Relaxed structures from a DFT study of the coincidence interface of IrAl(110) with O-terminated α-quartz SiO2(0001)

They can include metastable forms and reference structures, such as a clean host or a free molecule. Learned potentials proposed many of the starting structures, and made any amorphous part.

A slab (Al44Ir44O72Si30), relaxed in r2SCAN with the first 18 atoms held:
190
Lattice="0 8.4671 0 -14.9678 0 0 0 0 30.2683" pbc="T T F"
Si -11.941 1.637 23.102
Si -6.952 1.637 23.102
Si -1.963 1.637 23.102
Si -14.436 5.871 23.102
Si -9.447 5.871 23.102
Si -4.458 5.871 23.102
O -10.46 1.874 23.741
O -5.471 1.874 23.741
O -0.482 1.874 23.741
O -12.955 6.107 23.741
O -7.966 6.107 23.741
O -2.976 6.107 23.741
O -12.955 1.139 24.268
O -7.966 1.139 24.268
O -2.976 1.139 24.268
O -10.46 5.372 24.268
O -5.471 5.372 24.268
O -0.482 5.372 24.268
Al -14.043 1.637 5.484
Al -11.052 1.637 5.507
Al -8.062 1.632 5.523
Al -5.094 1.631 5.501
Al -2.086 1.632 5.495
Al -14.043 5.876 5.5
Al -11.035 5.873 5.513
Al -8.067 5.868 5.528
Al -5.098 5.868 5.519
Al -2.095 5.874 5.487
Ir -12.553 3.761 5.672
Ir -9.546 3.755 5.711
Ir -6.591 3.75 5.717
Ir -3.591 3.751 5.659
Ir -0.571 3.756 5.657
Ir -12.55 7.991 5.692
Ir -9.542 7.983 5.717
Ir -6.585 7.977 5.732
Ir -3.595 7.983 5.695
Ir -0.579 7.988 5.686
Al -2.075 3.751 7.643
Ir -12.56 1.641 7.718
Ir -3.586 1.639 7.71
Ir -0.569 1.638 7.712
Al -14.046 3.757 7.694
Al -11.066 3.756 7.679
Al -5.083 3.752 7.695
Ir -12.543 5.872 7.735
Ir -3.583 5.861 7.722
Ir -0.588 5.873 7.72
Al -14.053 7.99 7.709
Al -11.043 7.985 7.705
Al -5.079 7.977 7.742
Al -2.093 7.991 7.7
Ir -9.57 1.634 7.75
Ir -6.568 1.625 7.76
Al -8.073 3.752 7.758
Ir -9.562 5.871 7.782
Ir -6.587 5.863 7.79
Al -8.067 7.979 7.78
Ir -3.555 3.747 9.742
Al -11.101 1.648 9.828
Al -8.064 1.637 9.799
Al -5.039 1.611 9.83
Al -2.07 1.614 9.776
Ir -12.551 3.737 9.78
Ir -9.62 3.747 9.816
Ir -6.536 3.726 9.846
Ir -0.613 3.73 9.773
Al -14.058 5.871 9.766
Al -5.07 5.872 9.822
Al -2.083 5.898 9.804
Ir -12.534 8.011 9.758
Ir -3.579 7.988 9.785
Ir -0.573 8.015 9.795
Al -14.05 1.641 9.858
Al -11.048 5.868 9.876
Al -8.098 5.864 9.91
Ir -9.583 7.996 9.858
Ir -6.571 7.972 9.892
Ir -12.563 5.932 11.816
Ir -0.588 5.946 11.797
Ir -3.532 1.513 11.861
Ir -9.59 1.611 11.86
Ir -6.596 1.562 11.864
Al -13.995 3.804 11.879
Al -8.277 3.763 11.918
Ir -6.539 5.814 11.907
Ir -3.555 6.083 11.868
Al -14.008 7.952 11.898
Ir -12.534 1.563 11.999
Ir -0.627 1.622 11.952
Al -4.817 3.812 12.03
Ir -2.131 3.847 12.116
Ir -9.687 5.861 12.063
Ir -8.114 7.951 12.275
Al -5.213 7.922 12.613
Al -10.985 8.034 12.712
Al -1.976 8.05 12.658
Ir -6.651 3.496 13.648
Al -14.056 1.358 13.893
Al -11.5 5.261 13.887
Al -2.177 5.669 13.895
Ir -8.147 1.351 13.955
Al -4.809 1.787 14.001
Al -10.922 2.082 14.081
Al -1.106 3.145 14.117
Al -7.811 6.085 14.054
O -5.111 0.031 14.436
O -10.884 0.217 14.524
O -1.786 7.326 14.525
O -11.955 3.687 14.734
O -14.452 2.869 14.904
O -7.953 4.515 14.911
O -14.478 0.117 14.99
O -9.509 2.418 15.239
O -2.01 4.363 15.181
O -11.786 6.355 15.193
O -3.98 2.569 15.281
O -6.948 6.827 15.333
Si -0.82 8.022 15.721
Si -13.224 3.541 15.836
Si -11.125 7.66 15.83
Si -5.933 7.939 15.789
Si -8.698 3.606 16.048
Si -3.273 3.716 16.123
O -6.764 0.764 16.32
O -1.736 0.727 16.378
O -13.94 4.78 16.516
O -4.259 4.928 16.458
O -9.773 7.206 16.609
O -9.733 4.588 16.75
O -12.634 2.482 16.846
O -0.371 6.942 16.805
O -12.03 0.006 16.866
O -4.891 7.413 16.901
O -7.592 3.046 17.06
O -2.462 3.076 17.335
Si -6.974 1.676 17.678
Si -14.555 5.808 17.651
Si -9.602 5.948 17.653
Si -4.496 6.026 17.663
Si -12.013 1.324 17.804
Si -1.942 1.6 17.767
O -10.522 1.738 18.242
O -5.524 1.895 18.323
O -8.162 6.092 18.323
O -0.478 1.767 18.388
O -3.085 6.196 18.395
O -13.311 6.332 18.501
O -0.683 5.165 18.627
O -5.657 5.493 18.623
O -8.041 1.031 18.689
O -3.063 0.986 18.734
O -10.795 5.783 18.687
O -12.98 1.093 19.035
Si -9.469 1.312 19.438
Si -7.06 5.635 19.437
Si -4.49 1.319 19.467
Si -2.031 5.554 19.468
Si -12.174 5.768 19.528
Si -14.467 1.34 19.621
O -12.557 4.28 20.024
O -5.061 8.402 20.033
O -7.483 4.215 20.052
O -2.588 4.181 20.064
O -10.017 8.413 20.079
O -0.028 8.415 20.178
O -9.357 2.504 20.5
O -4.375 2.426 20.612
O -1.825 6.641 20.621
O -6.954 6.742 20.584
O -14.42 2.529 20.68
O -11.992 6.772 20.749
Si -8.439 3.629 21.253
Si -3.482 3.6 21.299
Si -13.426 3.661 21.288
Si -5.982 7.847 21.273
Si -0.991 7.825 21.348
Si -10.949 7.872 21.32
O -11.861 0.605 21.844
O -6.888 0.566 21.849
O -14.363 4.843 21.83
O -9.371 4.804 21.831
O -1.949 0.536 21.866
O -4.416 4.77 21.868
O -12.467 3.024 22.394
O -7.522 2.987 22.389
O -2.507 3.003 22.413
O -9.992 7.247 22.428
O -5.023 7.216 22.382
O -0.057 7.257 22.506

A slab (Al41Ir41O72Si30), relaxed in r2SCAN with the first 18 atoms held:
184
Lattice="0 8.4671 0 -14.9678 0 0 0 0 30.2683" pbc="T T F"
Si -10.51 2.596 23.102
Si -5.521 2.596 23.102
Si -0.532 2.596 23.102
Si -13.005 6.83 23.102
Si -8.016 6.83 23.102
Si -3.026 6.83 23.102
O -11.991 2.36 23.741
O -7.002 2.36 23.741
O -2.013 2.36 23.741
O -14.486 6.593 23.741
O -9.497 6.593 23.741
O -4.508 6.593 23.741
O -14.486 3.095 24.268
O -9.497 3.095 24.268
O -4.508 3.095 24.268
O -11.991 7.328 24.268
O -7.002 7.328 24.268
O -2.013 7.328 24.268
Al -14.826 3.219 6.383
Al -11.849 3.223 6.412
Al -8.877 3.212 6.394
Al -5.865 3.217 6.379
Al -2.853 3.225 6.396
Al -11.849 7.442 6.4
Al -8.87 7.447 6.387
Al -5.861 7.448 6.368
Al -2.855 7.446 6.377
Al -14.825 7.454 6.4
Ir -13.329 1.103 6.602
Ir -10.364 1.098 6.591
Ir -7.365 1.096 6.563
Ir -4.358 1.107 6.559
Ir -1.36 1.103 6.584
Ir -13.34 5.341 6.635
Ir -10.357 5.322 6.627
Ir -7.366 5.33 6.596
Ir -4.367 5.33 6.58
Ir -1.353 5.337 6.604
Al -14.829 1.098 8.599
Al -11.849 1.099 8.629
Al -8.846 1.097 8.59
Al -5.866 1.097 8.562
Al -2.868 1.103 8.58
Ir -13.357 3.215 8.646
Ir -7.366 3.216 8.61
Ir -4.369 3.228 8.616
Ir -1.355 3.218 8.639
Al -14.844 5.338 8.641
Al -8.855 5.329 8.63
Al -5.865 5.335 8.62
Al -2.863 5.336 8.606
Ir -7.35 7.447 8.614
Ir -4.359 7.45 8.592
Ir -10.35 7.457 8.634
Ir -1.369 7.458 8.632
Ir -10.351 3.196 8.664
Al -11.841 5.33 8.662
Ir -13.336 7.455 8.68
Ir -4.371 1.103 10.635
Ir -10.365 1.069 10.734
Ir -7.348 1.103 10.65
Ir -1.351 1.103 10.686
Al -11.901 3.221 10.708
Al -8.814 3.229 10.728
Al -5.911 3.215 10.678
Al -2.855 3.237 10.671
Ir -13.358 5.32 10.743
Ir -10.339 5.311 10.735
Ir -7.339 5.326 10.744
Ir -1.382 5.34 10.714
Ir -4.356 5.359 10.687
Al -14.866 7.445 10.696
Al -11.829 7.432 10.746
Al -8.833 7.41 10.662
Al -5.834 7.454 10.694
Al -2.877 7.451 10.708
Ir -13.363 1.137 10.771
Al -14.832 3.25 10.755
Ir -4.4 3.181 12.633
Ir -7.372 7.561 12.615
Ir -7.364 3.063 12.737
Ir -10.34 3.202 12.676
Ir -1.372 3.208 12.683
Ir -13.357 7.343 12.701
Ir -4.352 7.39 12.712
Ir -1.376 7.394 12.675
Ir -10.233 7.452 12.697
Al -2.868 1.129 12.804
Ir -13.315 3.286 12.847
Ir -11.8 1.077 13.017
Al -14.818 1.167 13.007
Al -11.719 5.316 13.018
Al -5.838 5.288 12.992
Al -8.895 1.09 13.148
Al -5.792 1.079 13.157
Al -2.92 5.279 13.16
Al -14.845 5.352 13.366
O -4.965 0.144 14.532
O -14.822 0.381 14.595
O -6.092 5.61 14.711
Al -9.439 3.103 14.908
O -11.689 5.54 14.862
O -8.949 1.343 15
Al -3.996 3.327 14.998
O -13.148 3.369 15.002
O -2.736 4.61 14.966
Al -11.828 7.399 14.975
O -12.293 0.758 15.114
O -0.342 5.629 15.051
O -7.866 3.765 15.173
O -10.168 7.52 15.447
O -3.247 1.848 15.536
Si -13.777 0.496 15.812
Si -12.153 4.289 15.82
Si -6.703 4.658 15.83
Si -4.129 0.542 15.896
Si -1.406 4.851 15.961
Si -9.265 0.187 16.122
O -10.691 3.419 16.272
O -5.414 3.591 16.282
O -13.171 7.436 16.337
O -0.761 3.464 16.449
O -3.209 7.81 16.435
O -7.915 7.955 16.636
O -5.21 1.033 17.011
O -14.479 1.229 17.049
O -7.242 5.415 17.127
O -12.654 5.014 17.173
O -2.09 5.583 17.21
O -10.017 1.033 17.277
Si -10.499 2.492 17.745
Si -5.431 2.497 17.653
Si -0.386 2.482 17.681
Si -13.03 6.495 17.745
Si -2.898 6.879 17.743
Si -7.817 6.791 17.782
O -11.955 2.423 18.347
O -6.898 2.57 18.253
O -9.303 6.547 18.349
O -1.772 2.104 18.401
O -14.465 6.545 18.402
O -4.314 6.508 18.406
O -4.23 2.983 18.575
O -9.377 3.218 18.613
O -11.828 7.123 18.594
O -14.392 3.177 18.763
O -1.901 7.571 18.793
O -6.796 7.304 18.88
Si -2.847 2.768 19.444
Si -7.979 2.936 19.438
Si -10.422 7.025 19.443
Si -12.989 2.927 19.527
Si -0.511 7.165 19.537
Si -5.35 7.05 19.554
O -2.384 4.204 19.994
O -4.866 0.009 20.096
O -14.856 0.064 20.077
O -12.463 4.324 20.093
O -7.491 4.298 20.112
O -10.02 8.453 20.053
O -8.137 1.706 20.443
O -13.037 1.791 20.644
O -10.532 5.94 20.603
O -0.669 6.036 20.649
O -3.067 1.767 20.658
O -5.49 5.924 20.675
Si -9.042 0.587 21.237
Si -13.959 0.631 21.318
Si -3.984 0.616 21.332
Si -11.496 4.847 21.311
Si -6.507 4.834 21.317
Si -1.56 4.829 21.278
O -5.604 3.615 21.818
O -10.575 3.653 21.835
O -8.102 7.891 21.822
O -0.601 3.677 21.853
O -13.032 7.907 21.852
O -3.034 7.916 21.872
O -14.93 1.232 22.426
O -4.958 1.215 22.44
O -9.941 1.251 22.372
O -2.544 5.44 22.379
O -12.434 5.465 22.434
O -7.44 5.464 22.439

A slab (Al43Ir43O72Si30), relaxed in r2SCAN with the first 18 atoms held:
188
Lattice="0 8.4671 0 -14.9678 0 0 0 0 30.2683" pbc="T T F"
Si -11.941 1.637 23.102
Si -6.952 1.637 23.102
Si -1.963 1.637 23.102
Si -14.436 5.871 23.102
Si -9.447 5.871 23.102
Si -4.458 5.871 23.102
O -10.46 1.874 23.741
O -5.471 1.874 23.741
O -0.482 1.874 23.741
O -12.955 6.107 23.741
O -7.966 6.107 23.741
O -2.976 6.107 23.741
O -12.955 1.139 24.268
O -7.966 1.139 24.268
O -2.976 1.139 24.268
O -10.46 5.372 24.268
O -5.471 5.372 24.268
O -0.482 5.372 24.268
Al -14.381 1.515 5.576
Al -11.4 1.513 5.611
Al -8.424 1.512 5.628
Al -5.449 1.507 5.592
Al -2.438 1.513 5.583
Al -14.381 5.75 5.591
Al -11.391 5.749 5.613
Al -8.429 5.742 5.636
Al -5.45 5.745 5.605
Al -2.439 5.747 5.577
Ir -12.896 3.636 5.786
Ir -9.904 3.629 5.818
Ir -6.941 3.624 5.823
Ir -3.941 3.629 5.754
Ir -0.918 3.63 5.752
Ir -12.893 7.865 5.788
Ir -9.906 7.865 5.825
Ir -6.949 7.856 5.816
Ir -3.94 7.859 5.78
Ir -0.923 7.864 5.774
Al -2.418 3.632 7.747
Ir -12.907 1.525 7.826
Ir -3.939 1.524 7.798
Ir -0.91 1.528 7.799
Al -14.394 3.637 7.806
Al -11.416 3.634 7.804
Al -5.425 3.628 7.806
Ir -12.892 5.746 7.836
Ir -3.927 5.737 7.808
Ir -0.922 5.743 7.802
Al -14.384 7.868 7.789
Al -11.418 7.867 7.826
Al -5.434 7.857 7.793
Al -2.427 7.869 7.785
Ir -9.923 1.512 7.873
Ir -6.929 1.496 7.868
Al -8.428 3.631 7.859
Ir -9.93 5.749 7.876
Ir -6.935 5.743 7.875
Al -8.425 7.852 7.877
Al -2.417 1.494 9.823
Ir -3.946 7.876 9.844
Al -14.386 1.512 9.933
Al -11.457 1.525 9.942
Al -8.412 1.511 9.934
Al -5.426 1.506 9.916
Ir -12.913 3.633 9.911
Ir -9.962 3.647 9.924
Ir -6.896 3.621 9.933
Ir -3.864 3.639 9.889
Ir -0.97 3.645 9.922
Al -5.41 5.736 9.901
Al -14.389 5.758 9.871
Al -2.414 5.785 9.869
Ir -9.938 7.836 9.948
Ir -12.906 7.878 9.869
Ir -0.904 7.884 9.853
Al -11.429 5.743 10.021
Al -8.455 5.728 9.999
Ir -6.901 7.822 9.985
Ir -3.909 1.432 11.881
Ir -10.028 1.51 11.927
Ir -0.941 1.517 11.903
Ir -0.912 5.826 11.893
Ir -3.869 5.918 11.904
Ir -12.973 1.405 12.036
Ir -6.9 1.479 11.967
Al -14.377 3.713 12.047
Ir -6.896 5.685 11.979
Ir -12.975 5.909 11.988
Al -2.39 7.933 12.035
Al -8.734 3.625 12.112
Al -5.044 3.734 12.123
Ir -10.008 5.802 12.178
Ir -8.454 7.927 12.169
Ir -2.414 3.643 12.319
Al -5.518 7.76 12.609
Al -14.504 7.766 12.715
Al -11.351 7.969 12.869
Ir -6.868 3.388 13.63
Al -14.637 1.53 14.006
Al -11.69 5.241 14.029
Al -2.402 5.668 13.964
Al -5.009 1.558 14.062
Al -8.214 5.993 14.094
Al -10.892 2.074 14.251
O -5.461 8.312 14.401
O -2.566 4.01 14.542
O -14.912 8.296 14.504
O -11.074 0.227 14.58
O -12.069 3.612 14.75
O -7.956 4.418 14.957
O -1.997 6.783 15.179
O -14.361 2.497 15.347
O -11.924 6.409 15.296
O -7.511 6.975 15.3
O -4.375 2.293 15.447
O -9.637 2.437 15.379
Si -6.277 7.839 15.803
Si -0.935 7.813 15.783
Si -3.42 3.503 15.87
Si -13.267 3.468 15.977
Si -11.303 7.738 15.952
Si -8.794 3.563 16.125
O -1.693 0.636 16.37
O -6.818 0.74 16.437
O -14.025 4.806 16.428
O -4.305 4.76 16.363
O -9.725 4.731 16.702
O -12.21 0.253 16.835
O -5.195 7.143 16.767
O -10.02 7.309 16.845
O -14.926 7.196 16.882
O -2.364 3.066 16.998
O -12.453 2.843 17.191
O -7.695 3.036 17.165
Si -4.578 5.851 17.548
Si -1.907 1.648 17.644
Si -14.451 5.843 17.626
Si -7.008 1.681 17.749
Si -9.611 5.992 17.731
Si -12.015 1.464 17.911
O -10.484 1.674 18.331
O -8.119 6.157 18.292
O -3.176 6.162 18.278
O -0.487 1.843 18.371
O -5.56 1.963 18.373
O -0.694 5.316 18.542
O -13.143 6.178 18.48
O -3.068 1.123 18.632
O -5.666 5.32 18.603
O -8.005 1.007 18.818
O -10.638 5.628 18.894
O -12.993 1.142 19.117
Si -4.466 1.381 19.438
Si -7.047 5.616 19.409
Si -2.077 5.61 19.363
Si -9.447 1.263 19.524
Si -14.513 1.37 19.614
Si -12.088 5.66 19.6
O -2.554 4.221 20.013
O -4.989 8.45 20.037
O -12.529 4.198 20.105
O -7.558 4.235 20.052
O -9.998 8.354 20.141
O -0.074 8.431 20.144
O -6.865 6.741 20.535
O -1.913 6.701 20.529
O -9.376 2.458 20.593
O -4.326 2.458 20.611
O -14.491 2.521 20.725
O -12.002 6.724 20.791
Si -5.931 7.866 21.243
Si -13.466 3.625 21.323
Si -8.459 3.622 21.271
Si -3.423 3.631 21.267
Si -1.033 7.821 21.304
Si -10.973 7.843 21.35
O -6.862 0.563 21.849
O -14.378 4.831 21.847
O -1.964 0.53 21.878
O -11.874 0.595 21.854
O -9.394 4.796 21.854
O -4.369 4.783 21.865
O -12.514 3.014 22.449
O -7.51 2.998 22.4
O -2.463 3.016 22.394
O -5.01 7.222 22.384
O -0.099 7.22 22.455
O -10.02 7.252 22.485

A slab (Al43Ir43O72Si30), relaxed in r2SCAN with the first 18 atoms held:
188
Lattice="0 8.4671 0 -14.9678 0 0 0 0 30.2683" pbc="T T F"
Si -11.941 1.637 23.102
Si -6.952 1.637 23.102
Si -1.963 1.637 23.102
Si -14.436 5.871 23.102
Si -9.447 5.871 23.102
Si -4.458 5.871 23.102
O -10.46 1.874 23.741
O -5.471 1.874 23.741
O -0.482 1.874 23.741
O -12.955 6.107 23.741
O -7.966 6.107 23.741
O -2.976 6.107 23.741
O -12.955 1.139 24.268
O -7.966 1.139 24.268
O -2.976 1.139 24.268
O -10.46 5.372 24.268
O -5.471 5.372 24.268
O -0.482 5.372 24.268
Al -14.653 1.607 5.609
Al -5.733 1.6 5.643
Al -2.719 1.605 5.625
Al -14.648 5.842 5.632
Al -2.731 5.839 5.625
Al -11.661 1.606 5.653
Al -8.69 1.605 5.678
Al -11.652 5.842 5.66
Al -8.694 5.836 5.694
Al -5.731 5.839 5.659
Ir -13.16 3.732 5.825
Ir -4.226 3.721 5.804
Ir -1.196 3.723 5.785
Ir -13.157 7.959 5.828
Ir -4.223 7.952 5.83
Ir -1.2 7.955 5.81
Ir -10.169 3.722 5.869
Ir -7.215 3.719 5.885
Ir -10.173 7.957 5.877
Ir -7.221 7.952 5.879
Ir -4.221 1.614 7.846
Ir -1.182 1.615 7.826
Al -14.664 3.725 7.833
Al -2.699 3.722 7.784
Ir -1.199 5.832 7.83
Al -14.655 7.954 7.822
Al -2.707 7.956 7.824
Ir -13.177 1.611 7.858
Ir -10.189 1.603 7.919
Ir -7.204 1.592 7.934
Al -11.683 3.723 7.851
Al -8.699 3.724 7.92
Al -5.703 3.722 7.87
Ir -13.155 5.839 7.877
Ir -10.195 5.838 7.932
Ir -7.207 5.837 7.946
Ir -4.214 5.829 7.864
Al -8.696 7.944 7.935
Al -5.709 7.948 7.857
Al -11.682 7.955 7.878
Al -2.688 1.581 9.841
Ir -13.186 3.714 9.943
Ir -4.14 3.736 9.938
Ir -1.243 3.721 9.938
Al -14.666 5.837 9.882
Al -2.684 5.871 9.901
Ir -13.181 7.957 9.918
Ir -4.221 7.96 9.902
Ir -1.177 7.968 9.882
Al -14.652 1.596 9.959
Al -11.725 1.611 9.961
Al -8.696 1.601 10.003
Al -5.701 1.6 9.975
Ir -10.229 3.729 9.981
Ir -7.173 3.709 10.01
Al -5.709 5.831 9.998
Ir -10.204 7.929 10.002
Al -11.685 5.831 10.077
Al -8.714 5.82 10.065
Ir -7.179 7.929 10.052
Ir -4.152 1.536 11.897
Ir -1.21 1.581 11.924
Ir -1.163 5.909 11.909
Ir -4.115 5.985 11.949
Ir -13.214 1.48 12.047
Ir -10.342 1.562 11.989
Ir -7.183 1.573 12.043
Ir -13.272 5.942 11.997
Al -14.68 3.769 12.075
Ir -7.207 5.763 12.086
Al -2.651 8.007 12.084
Al -9.047 3.664 12.202
Al -5.312 3.824 12.189
Ir -10.23 5.866 12.228
Ir -2.655 3.718 12.348
Ir -8.694 7.988 12.266
Al -5.736 7.864 12.573
Al -14.731 7.864 12.683
Al -11.644 7.967 12.803
Ir -7.164 3.522 13.695
Al -11.949 5.098 13.903
Al -0.032 1.589 14.025
Al -2.672 5.688 13.991
Al -5.287 1.674 14.063
Al -11.048 1.918 14.389
O -5.587 8.392 14.363
O -2.721 4.003 14.538
Al -8.745 6.127 14.5
O -0.088 8.333 14.521
O -11.38 0.062 14.609
O -12.162 3.493 14.718
O -8.462 4.406 15.013
O -14.632 2.712 15.229
O -7.3 6.708 15.228
O -2.149 6.774 15.18
O -12.217 6.168 15.261
O -9.725 2.14 15.476
O -4.526 2.271 15.453
Si -11.375 7.393 15.823
Si -6.231 7.74 15.764
Si -0.978 7.669 15.787
Si -3.51 3.424 15.878
Si -13.315 3.244 15.958
O -9.862 6.679 16.147
Si -8.923 3.318 16.184
O -6.92 0.49 16.537
O -4.318 4.685 16.458
O -1.624 0.441 16.568
O -12.479 2.061 16.648
O -14.885 6.821 16.631
O -5.047 7.134 16.662
O -2.399 2.907 16.91
O -13.725 4.45 16.911
O -7.582 2.897 16.96
O -9.845 4.235 17.122
O -11.803 8.128 17.16
Si -9.672 5.756 17.624
Si -4.584 5.854 17.552
Si -6.987 1.586 17.724
Si -1.906 1.582 17.698
Si -14.483 5.672 17.701
Si -11.944 1.122 17.857
O -8.245 6.111 18.242
O -10.518 1.66 18.347
O -5.533 1.889 18.322
O -3.229 6.182 18.344
O -0.49 1.907 18.386
O -0.823 5.201 18.489
O -5.758 5.405 18.548
O -10.887 5.947 18.61
O -3.047 1.106 18.725
O -13.428 6.295 18.722
O -8.016 1.082 18.849
O -13.026 1.056 19.005
Si -7.129 5.638 19.374
Si -2.13 5.574 19.387
Si -9.463 1.296 19.548
Si -4.485 1.345 19.457
Si -14.498 1.379 19.592
Si -12.173 5.767 19.59
O -7.594 4.24 20.015
O -2.636 4.188 20.013
O -5.032 8.414 20.028
O -0.114 0.003 20.137
O -12.449 4.249 20.066
O -9.971 8.377 20.171
O -1.876 6.659 20.539
O -6.965 6.769 20.494
O -4.404 2.431 20.631
O -9.424 2.498 20.603
O -14.373 2.536 20.68
O -11.933 6.722 20.836
Si -5.985 7.848 21.234
Si -8.466 3.636 21.269
Si -3.481 3.597 21.281
Si -13.382 3.659 21.296
Si -1.033 7.817 21.306
Si -10.936 7.865 21.385
O -11.876 0.604 21.847
O -6.885 0.559 21.849
O -14.324 4.841 21.83
O -9.39 4.827 21.831
O -1.978 0.508 21.893
O -4.402 4.761 21.882
O -12.453 3.034 22.432
O -7.509 2.998 22.379
O -2.481 2.997 22.376
O -5.054 7.188 22.355
O -0.079 7.223 22.441
O -9.99 7.283 22.523

A slab (Al43Ir43O72Si30), relaxed in r2SCAN with the first 18 atoms held:
188
Lattice="0 8.4671 0 -14.9678 0 0 0 0 30.2683" pbc="T T F"
Si -10.51 2.596 23.102
Si -5.521 2.596 23.102
Si -0.532 2.596 23.102
Si -13.005 6.83 23.102
Si -8.016 6.83 23.102
Si -3.026 6.83 23.102
O -11.991 2.36 23.741
O -7.002 2.36 23.741
O -2.013 2.36 23.741
O -14.486 6.593 23.741
O -9.497 6.593 23.741
O -4.508 6.593 23.741
O -14.486 3.095 24.268
O -9.497 3.095 24.268
O -4.508 3.095 24.268
O -11.991 7.328 24.268
O -7.002 7.328 24.268
O -2.013 7.328 24.268
Al -6.269 2.681 5.934
Al -3.257 2.683 5.912
Al -6.273 6.917 5.91
Al -3.247 6.914 5.923
Al -12.223 2.687 5.982
Al -9.266 2.679 5.972
Al -0.244 2.673 5.959
Al -12.231 6.908 5.984
Al -9.258 6.919 5.97
Al -0.245 6.919 5.962
Ir -4.758 0.571 6.118
Ir -1.752 0.562 6.125
Ir -7.77 4.798 6.138
Ir -4.765 4.799 6.096
Ir -1.746 4.8 6.122
Ir -13.706 0.565 6.165
Ir -10.75 0.564 6.194
Ir -7.769 0.565 6.151
Ir -13.722 4.794 6.165
Ir -10.743 4.799 6.181
Al -6.262 0.57 8.137
Al -3.26 0.561 8.136
Al -0.261 0.56 8.147
Ir -4.749 2.68 8.149
Al -6.232 4.794 8.127
Al -3.291 4.801 8.1
Ir -4.767 6.921 8.144
Al -12.236 0.564 8.226
Al -9.232 0.57 8.197
Ir -13.729 2.67 8.209
Ir -10.737 2.684 8.239
Ir -7.748 2.697 8.185
Ir -1.781 2.681 8.163
Al -12.231 4.796 8.199
Al -9.249 4.798 8.198
Al -0.265 4.795 8.155
Ir -13.73 6.918 8.222
Ir -10.743 6.917 8.242
Ir -7.727 6.903 8.174
Ir -1.765 6.913 8.164
Ir -1.775 0.544 10.217
Ir -7.706 0.579 10.244
Ir -4.759 0.581 10.215
Al -6.215 2.684 10.214
Al -0.308 2.666 10.22
Ir -13.781 4.782 10.241
Ir -7.708 4.788 10.247
Ir -4.758 4.789 10.226
Ir -1.833 4.817 10.183
Al -9.171 6.934 10.215
Al -3.302 6.92 10.224
Ir -13.762 0.554 10.297
Ir -10.727 0.609 10.316
Al -12.245 2.694 10.331
Al -9.218 2.679 10.326
Al -3.282 2.687 10.283
Ir -10.735 4.789 10.335
Al -12.245 6.905 10.348
Al -6.223 6.93 10.265
Al -0.289 6.927 10.294
Ir -1.751 2.596 12.239
Ir -10.5 6.945 12.238
Ir -7.573 2.546 12.278
Ir -13.826 2.629 12.271
Al -0.526 4.781 12.266
Ir -13.808 6.773 12.344
Ir -4.73 6.841 12.253
Ir -1.885 6.935 12.328
Ir -7.676 7.008 12.268
Al -3.272 0.585 12.393
Ir -4.798 2.662 12.362
Ir -10.725 2.618 12.452
Ir -12.22 0.344 12.569
Ir -8.987 4.758 12.552
Al -0.154 0.48 12.827
Al -3.228 4.74 12.836
Al -9.145 0.579 12.902
Al -6.27 4.842 12.948
Al -11.6 4.882 13.012
Al -6.043 0.452 13.16
Ir -13.854 4.744 13.893
Al -12.476 2.206 14.266
Al -9.141 2.898 14.495
O -9.002 1.053 14.718
O -5.996 5.018 14.685
Al -1.615 7.231 14.73
O -5.293 8.309 14.68
O -0.292 0.02 14.829
Al -4.232 2.978 14.774
O -2.913 4.222 14.762
Al -11.896 7.434 14.798
O -11.569 5.538 14.861
O -3.378 1.543 15.321
O -12.761 0.882 15.389
O -12.967 3.473 15.448
O -0.884 5.799 15.438
O -7.935 3.404 15.602
Si -4.242 0.286 15.818
O -10.516 7.677 15.76
Si -6.698 4.33 15.947
Si -1.785 4.559 15.945
Si -14.109 0.238 15.986
Si -9.279 0.134 16.073
Si -11.804 4.433 16.053
O -3.064 7.537 16.146
O -5.402 3.233 16.314
O -10.501 3.452 16.285
O -13.305 7.265 16.315
O -0.869 3.306 16.375
O -7.974 7.738 16.46
O -7.078 5.344 17.137
O -5.002 0.757 17.175
O -14.799 0.985 17.202
O -9.649 1.176 17.24
O -2.658 5.111 17.193
O -12.267 5.151 17.389
Si -2.969 6.629 17.649
Si -5.374 2.244 17.724
Si -0.442 2.428 17.7
Si -10.288 2.555 17.728
Si -7.805 6.692 17.709
Si -12.889 6.578 17.819
O -6.844 2.339 18.319
O -11.762 2.41 18.326
O -9.284 6.47 18.325
O -4.399 6.678 18.314
O -1.777 2.171 18.525
O -14.257 3.146 18.546
O -14.293 6.472 18.531
O -1.787 7.273 18.505
O -11.759 7.384 18.6
O -4.267 2.879 18.667
O -9.263 3.282 18.703
O -6.856 7.34 18.822
Si -12.905 2.86 19.422
Si -10.358 7.06 19.419
Si -2.896 2.773 19.542
Si -7.871 2.907 19.475
Si -5.416 7.137 19.522
Si -0.494 7.069 19.501
O -9.87 8.456 20.031
O -0.05 0.018 20.081
O -4.921 0.082 20.09
O -12.48 4.234 20.113
O -2.497 4.232 20.066
O -7.315 4.287 20.052
O -13.094 1.675 20.472
O -10.598 5.951 20.538
O -8.071 1.769 20.574
O -5.456 5.995 20.64
O -0.724 5.995 20.639
O -3.052 1.755 20.75
Si -14.022 0.591 21.26
Si -8.991 0.614 21.271
Si -11.509 4.834 21.291
Si -1.599 4.812 21.316
Si -6.432 4.869 21.303
Si -4.015 0.606 21.354
O -10.563 3.671 21.846
O -5.533 3.66 21.847
O -0.619 3.66 21.838
O -13.093 7.878 21.818
O -3.079 7.869 21.833
O -8.059 7.92 21.859
O -9.965 1.242 22.367
O -14.917 1.251 22.395
O -2.536 5.42 22.446
O -12.435 5.47 22.417
O -7.422 5.486 22.388
O -4.986 1.197 22.463
